Relaxed structures: P63/mmc Mg(0001) on Pm-3m YMg(100)

5 cells of Mg(0001) on 3 of YMg(100), with [1-100] along [011]; the film is strained by +2.7% and −1.2% in the plane and −0.3% along its normal. The learned potential PET-MAD placed the film on the substrate, for up to three pairs of terminations. DFT then relaxed up to 6 Å on each side of the interface, with the rest of the substrate held and the rest of the film rigid, and the same atoms of each slab alone.

The interface (Mg37Y12), relaxed in r2SCAN+rVV10:
49
Lattice="3.8025 3.8025 0 -7.6049 3.8025 0 0 0 40.32" pbc="T T F"
Mg -1.902 1.901 6.919
Mg 1.901 1.901 6.919
Mg -1.902 5.703 6.919
Y -3.805 3.802 8.862
Y -0.002 3.802 8.862
Y 3.8 3.802 8.862
Mg -1.9 1.901 10.773
Mg -5.702 5.703 10.773
Mg -1.9 5.703 10.773
Y 0 0 12.647
Y -3.803 3.803 12.647
Y 0 3.803 12.647
Mg -1.901 1.901 14.548
Mg 1.901 1.901 14.548
Mg -1.901 5.704 14.548
Y -0.012 0.007 16.424
Y 0.011 3.788 16.436
Y -3.804 3.806 16.463
Mg -1.937 1.923 18.283
Mg -5.685 5.676 18.276
Mg -1.896 5.701 18.298
Y -0.024 0.014 20.074
Y 0.01 3.771 20.128
Y -3.806 3.81 20.316
Mg -1.605 1.526 22.533
Mg 1.682 2.054 22.475
Mg -2.901 6.581 22.969
Mg -0.762 4.431 23.167
Mg -3.777 3.632 23.445
Mg 0.305 0.9 25.493
Mg 1.093 3.917 25.579
Mg -1.964 3.098 25.735
Mg -4.316 5.476 25.707
Mg -1.3 6.146 25.755
Mg -1.449 1.406 28.254
Mg 1.593 2.167 28.254
Mg -3.73 3.688 28.254
Mg -0.688 4.448 28.254
Mg -2.97 6.73 28.254
Mg 0.289 0.86 30.841
Mg -1.993 3.141 30.841
Mg 1.049 3.901 30.841
Mg -4.274 5.422 30.841
Mg -1.232 6.183 30.841
Mg -1.45 1.405 33.448
Mg 1.592 2.165 33.448
Mg -3.732 3.686 33.448
Mg -0.69 4.447 33.448
Mg -2.971 6.728 33.448

The strained slab of P63/mmc Mg(0001) alone (Mg25), relaxed in r2SCAN+rVV10:
25
Lattice="3.8025 3.8025 0 -7.6049 3.8025 0 0 0 24" pbc="T T F"
Mg -1.456 1.389 6.76
Mg 1.586 2.15 6.76
Mg -3.737 3.67 6.76
Mg -0.695 4.431 6.76
Mg -2.977 6.712 6.76
Mg 0.276 0.85 9.413
Mg -2.005 3.131 9.413
Mg 1.036 3.892 9.413
Mg -4.287 5.413 9.413
Mg -1.245 6.173 9.413
Mg -1.453 1.396 11.997
Mg 1.589 2.156 11.997
Mg -3.734 3.677 11.997
Mg -0.692 4.438 11.997
Mg -2.974 6.719 11.997
Mg 0.285 0.849 14.584
Mg -1.997 3.13 14.584
Mg 1.045 3.891 14.584
Mg -4.278 5.412 14.584
Mg -1.236 6.172 14.584
Mg -1.454 1.394 17.191
Mg 1.588 2.155 17.191
Mg -3.736 3.676 17.191
Mg -0.694 4.436 17.191
Mg -2.975 6.718 17.191

The interface (Mg37Y12), relaxed in r2SCAN+rVV10:
49
Lattice="3.8025 3.8025 0 -7.6049 3.8025 0 0 0 40.32" pbc="T T F"
Y -0.003 0.002 7.235
Y -3.805 3.804 7.235
Y -0.003 3.804 7.235
Mg -1.902 1.904 9.062
Mg 1.901 1.904 9.062
Mg -1.902 5.707 9.062
Y -0.004 0.003 10.959
Y -3.807 3.805 10.959
Y -0.004 3.805 10.959
Mg -1.901 1.901 12.852
Mg 1.901 1.901 12.852
Mg -1.901 5.704 12.852
Y 0 0 14.753
Y -3.803 3.803 14.753
Y 0 3.803 14.753
Mg -1.881 1.916 16.61
Mg 1.919 1.921 16.611
Mg -1.94 5.663 16.62
Y 0.021 0.047 18.501
Y -3.869 3.729 18.451
Y 0.047 3.819 18.502
Mg -2.103 5.507 20.321
Mg -1.851 2.032 20.382
Mg -5.547 5.753 20.375
Mg -4.46 3.107 22.423
Mg 0.493 1.372 22.761
Mg -1.528 3.788 22.82
Mg 1.411 4.265 22.772
Mg -3.792 6.04 22.826
Mg -2.928 2.385 25.264
Mg -5.207 4.658 25.267
Mg 0.114 3.137 25.369
Mg 3.16 3.901 25.371
Mg -2.148 5.442 25.354
Mg 0.676 1.418 27.907
Mg -4.647 2.939 27.907
Mg -1.605 3.699 27.907
Mg 1.437 4.46 27.907
Mg -3.887 5.98 27.907
Mg -2.91 2.392 30.493
Mg 0.132 3.152 30.493
Mg 3.174 3.913 30.493
Mg -5.191 4.673 30.493
Mg -2.149 5.434 30.493
Mg 0.675 1.416 33.1
Mg -4.649 2.937 33.1
Mg -1.607 3.698 33.1
Mg 1.435 4.458 33.1
Mg -3.888 5.979 33.1
